Relaxed structures: P63/mmc PdTe(0001) on P42/mnm MoO2(101)

7 cells of PdTe(0001) on 4 of MoO2(101), with [1-540] along [10-1]; the film is strained by +2.8% and +1.7% in the plane and −2.3% along its normal. The learned potential PET-MAD placed the film on the substrate, for up to three pairs of terminations. DFT then relaxed up to 6 Å on each side of the interface, with the rest of the substrate held and the rest of the film rigid, and the same atoms of each slab alone.

The interface (40 Mo, 80 O, 35 Pd and 35 Te atoms), relaxed in r2SCAN+rVV10:
190
Lattice="0 11.2157 0 -9.8239 -5.6079 0 0 0 38.4" pbc="T T F"
O -8.702 -4.188 6.657
O -8.486 -1.38 6.659
O -3.574 -1.38 6.659
O -8.702 1.42 6.657
O -3.791 1.42 6.657
O -8.486 4.228 6.659
O -3.574 4.228 6.659
O -3.791 7.028 6.657
Mo -7.523 -2.96 7.396
Mo -9.663 -0.155 7.396
Mo -4.751 -0.155 7.396
Mo -7.523 2.648 7.396
Mo -2.611 2.648 7.396
Mo -9.663 5.453 7.396
Mo -4.751 5.453 7.396
Mo -2.611 8.256 7.396
O -6.011 -1.676 7.855
O -6.268 1.129 7.856
O -1.356 1.129 7.856
O -6.011 3.932 7.855
O -1.099 3.932 7.855
O -6.268 6.737 7.856
O -1.356 6.737 7.856
O -1.099 9.54 7.855
O -8.448 -2.546 9.006
O -8.743 0.258 9.009
O -3.831 0.258 9.009
O -8.448 3.062 9.006
O -3.536 3.062 9.006
O -8.743 5.865 9.009
O -3.831 5.866 9.009
O -3.536 8.67 9.006
Mo -7.304 -4.114 9.569
Mo -4.974 -1.311 9.566
Mo -7.304 1.494 9.569
Mo -2.392 1.494 9.569
Mo -4.974 4.297 9.566
Mo -0.062 4.297 9.566
Mo -2.392 7.102 9.569
Mo -0.062 9.905 9.566
O -5.9 -2.975 10.326
O -6.377 -0.17 10.328
O -1.465 -0.17 10.328
O -5.9 2.633 10.326
O -0.988 2.633 10.326
O -6.377 5.438 10.328
O -1.465 5.438 10.328
O -0.988 8.241 10.326
O -8.349 -4.14 11.356
O -8.839 -1.339 11.357
O -3.927 -1.339 11.357
O -8.349 1.468 11.356
O -3.437 1.468 11.356
O -8.839 4.268 11.357
O -3.927 4.268 11.357
O -3.437 7.076 11.356
Mo -7.368 -0.193 12.101
Mo -2.456 -0.193 12.101
Mo -4.912 2.611 12.101
Mo 0 2.611 12.101
Mo -7.368 5.415 12.101
Mo -2.456 5.415 12.101
Mo -4.912 8.219 12.101
Mo 0 8.219 12.101
O -1.061 1.023 12.63
O -6.316 3.824 12.644
O -6.323 -1.785 12.667
O -5.967 1.02 12.665
O -1.408 3.827 12.653
O -5.956 6.626 12.655
O -1.056 6.635 12.673
O -1.405 9.433 12.67
O -8.794 -2.552 13.732
O -8.416 0.251 13.745
O -3.502 0.252 13.741
O -8.77 3.053 13.743
O -3.877 3.053 13.743
O -8.409 5.855 13.726
O -3.491 5.869 13.746
O -3.863 8.672 13.749
Mo -7.369 -1.342 14.312
Mo -2.425 -1.309 14.318
Mo -4.94 1.471 14.314
Mo -0.046 1.475 14.269
Mo -7.322 4.286 14.305
Mo -2.429 4.272 14.307
Mo -4.925 7.081 14.296
Mo -0.001 7.077 14.315
O -6.462 -3.085 14.987
O -5.865 -0.268 15.021
O -0.905 -0.243 14.971
O -6.42 2.566 14.998
O -1.526 2.553 14.971
O -5.821 5.354 14.974
O -0.947 5.371 14.99
O -1.499 8.206 15.062
O -8.865 -4.137 16.008
O -8.403 -1.327 16.117
O -3.946 1.48 16.122
O -8.257 4.298 16.112
O -3.415 4.294 16.113
O -3.909 7.145 16.141
O -3.436 -1.292 16.18
O -8.827 1.499 16.16
Mo -7.348 -3.222 16.809
Mo -9.798 5.319 16.848
Mo -2.401 8.075 16.83
Mo -5.032 -0.393 16.866
Mo -2.426 2.408 16.872
Mo -7.306 2.473 16.865
Mo -0.094 5.234 16.878
Mo -4.93 5.261 16.869
O -6.1 -1.913 17.207
O -1.362 0.946 17.197
O -6.272 0.976 17.23
O -1.123 3.738 17.225
O -5.912 3.785 17.222
O -6.27 6.568 17.192
O -1.404 6.592 17.213
O -0.876 9.435 17.199
Te -8.731 -4.703 19.165
Te -3.031 2.275 19.541
Te -4.312 5.821 19.482
Te -2.075 9.083 19.51
Te -9.702 -0.206 19.574
Te -7.495 2.859 19.568
Te -5.543 -0.836 19.708
Pd -6.802 5.266 20.636
Pd -1.248 0.52 20.685
Pd -9.796 2.212 20.739
Pd -2.296 4.582 20.724
Pd -7.95 -1.745 20.783
Pd -5.404 1.538 20.825
Pd -4.182 8.271 20.778
Te -6.427 -3.557 22.114
Te -0.556 2.954 22.109
Te -9.296 4.562 22.184
Te -3.53 -0.196 22.269
Te -4.969 3.824 22.278
Te -2.147 6.932 22.261
Te -7.693 0.644 22.363
Pd -6.882 5.336 23.538
Pd -8.214 -1.782 23.588
Pd -1.231 0.623 23.557
Pd -5.394 1.422 23.621
Pd -9.65 2.186 23.581
Pd -2.547 4.541 23.558
Pd -4.053 8.608 23.565
Te -8.68 -4.225 24.976
Te -5.873 -1.02 24.976
Te -3.066 2.184 24.976
Te -7.277 2.985 24.976
Te -0.26 5.389 24.976
Te -4.47 6.19 24.976
Te -1.663 9.394 24.976
Pd -8.212 -1.821 26.37
Pd -1.195 0.582 26.37
Pd -5.405 1.383 26.37
Pd -9.616 2.184 26.37
Pd -2.599 4.588 26.37
Pd -6.809 5.389 26.37
Pd -4.002 8.593 26.37
Te -6.338 -3.424 27.778
Te -3.531 -0.219 27.778
Te -7.741 0.582 27.778
Te -0.724 2.985 27.778
Te -4.934 3.786 27.778
Te -9.144 4.587 27.778
Te -2.127 6.991 27.778
Pd -8.211 -1.831 29.088
Pd -1.194 0.573 29.088
Pd -5.404 1.374 29.088
Pd -9.615 2.175 29.088
Pd -2.597 4.578 29.088
Pd -6.808 5.379 29.088
Pd -4.001 8.584 29.088
Te -8.685 -4.242 30.817
Te -5.878 -1.038 30.817
Te -3.071 2.167 30.817
Te -7.282 2.968 30.817
Te -0.265 5.372 30.817
Te -4.475 6.173 30.817
Te -1.668 9.377 30.817
Pd -8.211 -1.831 31.748
Pd -1.194 0.572 31.748
Pd -5.405 1.373 31.748
Pd -9.615 2.174 31.748
Pd -2.598 4.578 31.748
Pd -6.808 5.379 31.748
Pd -4.001 8.583 31.748

The strained slab of P63/mmc PdTe(0001) alone (35 Pd and 35 Te atoms), relaxed in r2SCAN+rVV10:
70
Lattice="0 11.2157 0 -9.8239 -5.6079 0 0 0 25.6" pbc="T T F"
Te -8.689 -4.21 6.725
Te -5.882 -1.005 6.726
Te -3.075 2.2 6.724
Te -7.285 3.001 6.725
Te -0.267 5.405 6.725
Te -4.478 6.205 6.724
Te -1.672 9.41 6.724
Pd -8.223 -1.792 7.914
Pd -1.205 0.612 7.914
Pd -5.415 1.413 7.914
Pd -9.627 2.215 7.914
Pd -2.608 4.618 7.914
Pd -6.819 5.419 7.914
Pd -4.012 8.622 7.914
Te -6.349 -3.395 9.31
Te -3.542 -0.191 9.311
Te -7.752 0.611 9.31
Te -0.735 3.015 9.31
Te -4.945 3.816 9.31
Te -9.156 4.616 9.31
Te -2.139 7.02 9.31
Pd -8.213 -1.778 10.729
Pd -1.196 0.625 10.729
Pd -5.407 1.427 10.729
Pd -9.616 2.227 10.729
Pd -2.599 4.631 10.729
Pd -6.809 5.433 10.729
Pd -4.003 8.637 10.729
Te -8.673 -4.188 12.119
Te -5.866 -0.984 12.119
Te -3.059 2.221 12.119
Te -7.27 3.022 12.119
Te -0.253 5.425 12.119
Te -4.463 6.226 12.119
Te -1.656 9.431 12.119
Pd -8.205 -1.785 13.513
Pd -1.188 0.619 13.513
Pd -5.398 1.42 13.513
Pd -9.609 2.221 13.513
Pd -2.591 4.624 13.513
Pd -6.802 5.425 13.513
Pd -3.995 8.63 13.513
Te -6.33 -3.387 14.921
Te -3.523 -0.183 14.921
Te -7.734 0.618 14.921
Te -0.717 3.022 14.921
Te -4.927 3.823 14.921
Te -9.137 4.624 14.921
Te -2.12 7.027 14.921
Pd -8.204 -1.794 16.232
Pd -1.187 0.609 16.232
Pd -5.397 1.41 16.232
Pd -9.607 2.211 16.232
Pd -2.59 4.615 16.232
Pd -6.801 5.416 16.232
Pd -3.994 8.62 16.232
Te -8.678 -4.205 17.96
Te -5.871 -1.001 17.96
Te -3.064 2.204 17.96
Te -7.275 3.005 17.96
Te -0.258 5.408 17.96
Te -4.468 6.209 17.96
Te -1.661 9.414 17.96
Pd -8.204 -1.795 18.892
Pd -1.187 0.609 18.892
Pd -5.397 1.41 18.892
Pd -9.608 2.211 18.892
Pd -2.591 4.614 18.892
Pd -6.801 5.415 18.892
Pd -3.994 8.62 18.892

The interface (40 Mo, 80 O, 35 Pd and 35 Te atoms), relaxed in r2SCAN+rVV10:
190
Lattice="0 11.2157 0 -9.8239 -5.6079 0 0 0 38.4" pbc="T T F"
O -8.702 -4.188 6.92
O -8.486 -1.38 6.921
O -3.574 -1.38 6.921
O -8.702 1.42 6.92
O -3.791 1.42 6.92
O -8.486 4.228 6.921
O -3.574 4.228 6.921
O -3.791 7.028 6.92
Mo -7.523 -2.96 7.658
Mo -9.663 -0.155 7.658
Mo -4.751 -0.155 7.658
Mo -7.523 2.648 7.658
Mo -2.611 2.648 7.658
Mo -9.663 5.453 7.658
Mo -4.751 5.453 7.658
Mo -2.611 8.256 7.658
O -6.011 -1.676 8.117
O -6.268 1.129 8.119
O -1.356 1.129 8.119
O -6.011 3.932 8.117
O -1.099 3.932 8.117
O -6.268 6.737 8.119
O -1.356 6.737 8.119
O -1.099 9.54 8.117
O -8.448 -2.546 9.269
O -8.743 0.258 9.271
O -3.831 0.258 9.271
O -8.448 3.062 9.269
O -3.536 3.062 9.269
O -8.743 5.865 9.271
O -3.831 5.866 9.271
O -3.536 8.67 9.269
Mo -7.304 -4.114 9.831
Mo -4.974 -1.311 9.828
Mo -7.304 1.494 9.831
Mo -2.392 1.494 9.831
Mo -4.974 4.297 9.828
Mo -0.062 4.297 9.828
Mo -2.392 7.102 9.831
Mo -0.062 9.905 9.828
O -5.9 -2.975 10.589
O -6.377 -0.17 10.59
O -1.465 -0.17 10.59
O -5.9 2.633 10.589
O -0.988 2.633 10.589
O -6.377 5.438 10.59
O -1.465 5.438 10.59
O -0.988 8.241 10.589
O -8.349 -4.14 11.618
O -8.839 -1.339 11.619
O -3.927 -1.339 11.619
O -8.349 1.468 11.618
O -3.437 1.468 11.618
O -8.839 4.268 11.619
O -3.927 4.268 11.619
O -3.437 7.076 11.618
Mo -7.368 -0.193 12.364
Mo -2.456 -0.193 12.364
Mo -4.912 2.611 12.364
Mo 0 2.611 12.364
Mo -7.368 5.415 12.364
Mo -2.456 5.415 12.364
Mo -4.912 8.219 12.364
Mo 0 8.219 12.364
O -6.309 -1.779 12.916
O -5.969 1.028 12.925
O -1.06 1.026 12.916
O -6.308 3.833 12.927
O -1.391 3.837 12.927
O -5.965 6.631 12.921
O -1.065 6.637 12.922
O -1.395 9.439 12.912
O -8.786 -2.559 14.001
O -8.429 0.245 13.993
O -3.496 0.243 13.997
O -8.786 3.051 14.01
O -3.859 3.053 13.994
O -8.414 5.852 14
O -3.503 5.856 14.006
O -3.869 8.659 14.004
Mo -7.36 -1.333 14.562
Mo -2.411 -1.337 14.566
Mo -4.924 1.475 14.568
Mo -0.029 1.462 14.572
Mo -7.335 4.276 14.577
Mo -2.432 4.276 14.584
Mo -4.939 7.08 14.58
Mo -0.041 7.086 14.574
O -6.447 -3.058 15.262
O -0.913 -0.256 15.278
O -5.838 -0.242 15.257
O -6.422 2.574 15.262
O -1.528 2.566 15.284
O -5.844 5.37 15.303
O -0.934 5.364 15.327
O -1.533 8.172 15.277
O -8.839 -4.12 16.319
O -8.341 -1.304 16.348
O -3.415 -1.326 16.341
O -3.881 1.441 16.348
O -8.865 1.453 16.329
O -3.447 4.275 16.337
O -8.321 4.252 16.405
O -3.978 7.099 16.362
Mo -7.393 -3.126 17.129
Mo -4.897 -0.302 17.069
Mo -7.325 2.452 17.146
Mo -9.815 -0.243 17.162
Mo -2.354 2.454 17.187
Mo -4.925 5.272 17.171
Mo -2.485 8.12 17.189
Mo -0.031 10.847 17.194
O -5.958 -1.832 17.396
O -6.273 1.013 17.44
O -1.469 6.599 17.544
O -1.12 9.372 17.536
O -1.314 0.935 17.552
O -1.055 3.745 17.567
O -5.979 3.753 17.614
O -6.282 6.578 17.579
Pd -9.102 -2.135 19.003
Pd -4.189 3.117 19.016
Pd -3.16 5.954 19.056
Pd -8.02 6.417 19.104
Pd -8.734 1.941 19.202
Pd -6.321 -1.539 19.399
Pd -4.13 0.199 19.622
Te -3.562 8.746 19.743
Te -9.356 4.403 20.023
Te -0.598 5.65 20.242
Te -2.265 1.943 20.293
Te -6.571 1.044 20.531
Te -5.051 5.068 20.641
Te -7.778 -3.03 21.017
Pd -1.889 -0.665 21.437
Pd -4.552 2.567 21.815
Pd -0.402 3.452 21.825
Pd -7.518 5.573 21.818
Pd -3.276 6.696 21.834
Pd -8.889 1.574 21.919
Pd -6.064 -1.138 22.011
Te -1.385 8.243 23.022
Te -4.006 0.173 23.117
Te -0.007 0.867 23.213
Te -6.978 3.318 23.226
Te -2.686 4.204 23.214
Te -8.393 -0.627 23.449
Te -5.475 7.393 23.376
Pd -5.999 -1.452 24.64
Pd -1.789 -0.651 24.64
Pd -8.806 1.752 24.64
Pd -4.596 2.553 24.64
Pd -0.386 3.354 24.64
Pd -7.403 5.758 24.64
Pd -3.192 6.559 24.64
Te -7.87 -3.055 26.035
Te -6.467 0.951 26.035
Te -2.257 1.752 26.035
Te -9.274 4.155 26.035
Te -5.064 4.957 26.035
Te -0.853 5.758 26.035
Te -3.66 8.962 26.035
Pd -6.006 -1.449 27.423
Pd -1.796 -0.648 27.423
Pd -8.813 1.755 27.423
Pd -4.603 2.556 27.423
Pd -0.393 3.358 27.423
Pd -7.41 5.761 27.423
Pd -3.2 6.562 27.423
Te -9.736 -4.656 28.859
Te -8.333 -0.65 28.859
Te -4.123 0.151 28.859
Te -6.929 3.355 28.859
Te -2.719 4.156 28.859
Te -5.526 7.361 28.859
Te -1.316 8.162 28.859
Pd -5.996 -1.444 30.249
Pd -1.786 -0.643 30.249
Pd -8.803 1.761 30.249
Pd -4.593 2.562 30.249
Pd -0.382 3.363 30.249
Pd -7.399 5.766 30.249
Pd -3.189 6.567 30.249
Te -7.873 -3.041 31.457
Te -6.47 0.964 31.457
Te -2.26 1.766 31.457
Te -9.277 4.169 31.457
Te -5.066 4.97 31.457
Te -0.856 5.771 31.457
Te -3.663 8.976 31.457

The strained slab of P63/mmc PdTe(0001) alone (35 Pd and 35 Te atoms), relaxed in r2SCAN+rVV10:
70
Lattice="0 11.2157 0 -9.8239 -5.6079 0 0 0 25.6" pbc="T T F"
Te -5.937 -1.286 6.747
Te -1.726 -0.484 6.747
Te -8.744 1.919 6.747
Te -4.534 2.72 6.747
Te -0.323 3.521 6.747
Te -7.339 5.925 6.747
Te -3.13 6.726 6.747
Pd -9.676 -4.503 7.744
Pd -8.273 -0.498 7.744
Pd -4.063 0.304 7.744
Pd -6.87 3.508 7.744
Pd -2.66 4.309 7.744
Pd -5.466 7.514 7.744
Pd -1.256 8.315 7.744
Pd -5.961 -1.281 9.325
Pd -1.751 -0.48 9.325
Pd -8.768 1.923 9.325
Pd -4.558 2.725 9.325
Pd -0.348 3.525 9.325
Pd -7.364 5.929 9.325
Pd -3.153 6.73 9.325
Te -9.675 -4.499 10.462
Te -8.273 -0.494 10.462
Te -4.062 0.308 10.462
Te -6.869 3.512 10.462
Te -2.659 4.313 10.462
Te -5.465 7.518 10.462
Te -1.255 8.319 10.462
Pd -5.896 -1.308 12.022
Pd -1.686 -0.507 12.022
Pd -8.703 1.896 12.022
Pd -4.493 2.698 12.022
Pd -0.282 3.499 12.022
Pd -7.3 5.902 12.022
Pd -3.089 6.703 12.022
Te -7.767 -2.91 13.416
Te -6.364 1.095 13.416
Te -2.154 1.897 13.416
Te -9.171 4.3 13.416
Te -4.96 5.101 13.416
Te -0.75 5.902 13.416
Te -3.557 9.107 13.416
Pd -5.903 -1.305 14.804
Pd -1.693 -0.504 14.804
Pd -8.71 1.9 14.804
Pd -4.5 2.701 14.804
Pd -0.29 3.502 14.804
Pd -7.307 5.905 14.804
Pd -3.096 6.707 14.804
Te -9.633 -4.512 16.24
Te -8.23 -0.506 16.24
Te -4.019 0.295 16.24
Te -6.826 3.5 16.24
Te -2.616 4.301 16.24
Te -5.423 7.505 16.24
Te -1.213 8.306 16.24
Pd -5.893 -1.3 17.631
Pd -1.683 -0.498 17.631
Pd -8.7 1.905 17.631
Pd -4.489 2.706 17.631
Pd -0.279 3.507 17.631
Pd -7.296 5.911 17.631
Pd -3.086 6.712 17.631
Te -7.77 -2.897 18.838
Te -6.367 1.109 18.838
Te -2.156 1.91 18.838
Te -9.174 4.313 18.838
Te -4.963 5.114 18.838
Te -0.753 5.916 18.838
Te -3.56 9.12 18.838
